Relaxed structures: Si0.1875Ge0.8125/Si on Si(110)

Each layer is strained to the substrate's lattice, and an alloy is one quasirandom cell.

A superlattice of the two layers (Ge52Si76), relaxed in r2SCAN:
128
Lattice="7.682 0 0 0 10.864 0 0 0 31.4714" pbc="T T T"
Ge 0.005 0.047 0.975
Ge 3.836 0.044 0.962
Ge 1.921 4.061 0.996
Ge 5.761 4.088 0.967
Si 0.006 5.456 0.971
Si 3.835 5.459 0.985
Ge 1.92 9.473 0.965
Ge 5.762 9.485 0.968
Ge 0.025 1.363 3.017
Ge 3.816 1.362 2.995
Si 1.922 2.752 3
Ge 5.76 2.759 3.006
Ge 3.844 6.743 3
Ge 7.678 6.742 2.976
Ge 1.918 8.166 3.005
Ge 5.763 8.17 2.998
Ge 3.841 0.034 5.024
Ge 1.923 4.032 5.005
Ge 0 5.443 5.024
Ge 1.918 9.484 5.041
Ge 5.763 9.481 5.033
Ge 7.681 0.051 5.068
Ge 5.761 4.03 5.069
Ge 3.842 5.458 5.069
Ge 3.865 1.368 7.048
Si 7.659 1.37 7.055
Ge 1.894 2.731 7.052
Si 5.786 2.724 7.058
Ge 0.006 6.742 7.071
Si 3.835 6.746 7.078
Ge 1.947 8.138 7.055
Ge 5.735 8.133 7.054
Ge 7.681 0.054 9.036
Ge 5.761 4.077 9.029
Si 3.841 5.452 9.033
Ge 3.841 0.036 9.065
Ge 1.922 4.077 9.082
Si 0 5.435 9.058
Ge 1.918 9.494 9.056
Ge 5.763 9.494 9.059
Ge 3.846 6.74 11.048
Ge 7.676 6.738 11.047
Ge 0.024 1.371 11.08
Ge 3.816 1.371 11.08
Si 1.923 2.754 11.072
Ge 5.759 2.763 11.078
Ge 1.917 8.159 11.075
Ge 5.765 8.164 11.074
Ge 3.84 0.036 13.102
Ge 0 0.054 13.129
Ge 1.923 4.026 13.082
Ge 5.761 4.029 13.145
Ge 0.001 5.445 13.098
Ge 3.84 5.461 13.125
Ge 1.918 9.481 13.111
Ge 5.763 9.484 13.102
Ge 3.866 1.341 15.149
Si 7.658 1.343 15.14
Ge 1.894 2.726 15.136
Si 5.786 2.721 15.142
Ge 0.004 6.755 15.137
Si 3.838 6.757 15.128
Ge 1.948 8.164 15.146
Ge 5.735 8.16 15.138
Si 7.677 0.002 17.068
Si 1.921 4.088 17.093
Si 5.762 4.064 17.068
Si 3.846 5.424 17.06
Si 7.678 5.409 17.101
Si 1.92 9.528 17.098
Si 5.761 9.516 17.101
Si 3.845 10.852 17.11
Si -0.001 1.362 18.987
Si 3.842 1.362 19.007
Si 1.922 2.713 18.996
Si 5.76 2.713 18.992
Si 3.843 6.79 18.979
Si 7.68 6.79 18.998
Si 1.919 8.143 18.993
Si 5.763 8.142 19
Si 1.921 4.074 20.912
Si 5.761 4.076 20.906
Si 0.001 5.43 20.915
Si 3.84 5.432 20.903
Si 1.92 9.502 20.911
Si 5.762 9.505 20.914
Si 0.001 10.862 20.904
Si 3.84 10.86 20.917
Si 0 1.358 22.823
Si 3.841 1.358 22.83
Si 1.921 2.715 22.829
Si 5.761 2.715 22.824
Si 0 6.788 22.833
Si 3.841 6.788 22.827
Si 1.92 8.145 22.829
Si 5.762 8.145 22.831
Si 1.921 4.071 24.749
Si 5.762 4.072 24.744
Si 3.841 5.43 24.749
Si 1.921 9.506 24.744
Si 5.762 9.506 24.746
Si 0 10.862 24.742
Si 3.841 10.862 24.745
Si 0 5.429 24.752
Si 0 1.353 26.664
Si 3.841 1.353 26.663
Si 1.921 2.71 26.666
Si 5.761 2.71 26.661
Si 0 6.792 26.668
Si 3.841 6.792 26.668
Si 1.92 8.148 26.663
Si 5.762 8.148 26.665
Si 1.921 4.08 28.576
Si 5.761 4.079 28.571
Si -0.001 5.428 28.582
Si 3.842 5.429 28.585
Si 1.921 9.505 28.582
Si 5.762 9.501 28.586
Si 3.842 10.857 28.58
Si 7.681 10.857 28.584
Si 0.001 1.385 30.476
Si 3.84 1.384 30.469
Si 1.921 2.719 30.484
Si 5.761 2.718 30.478
Si 0.002 6.779 30.504
Si 3.839 6.78 30.512
Si 1.92 8.121 30.478
Si 5.762 8.12 30.487
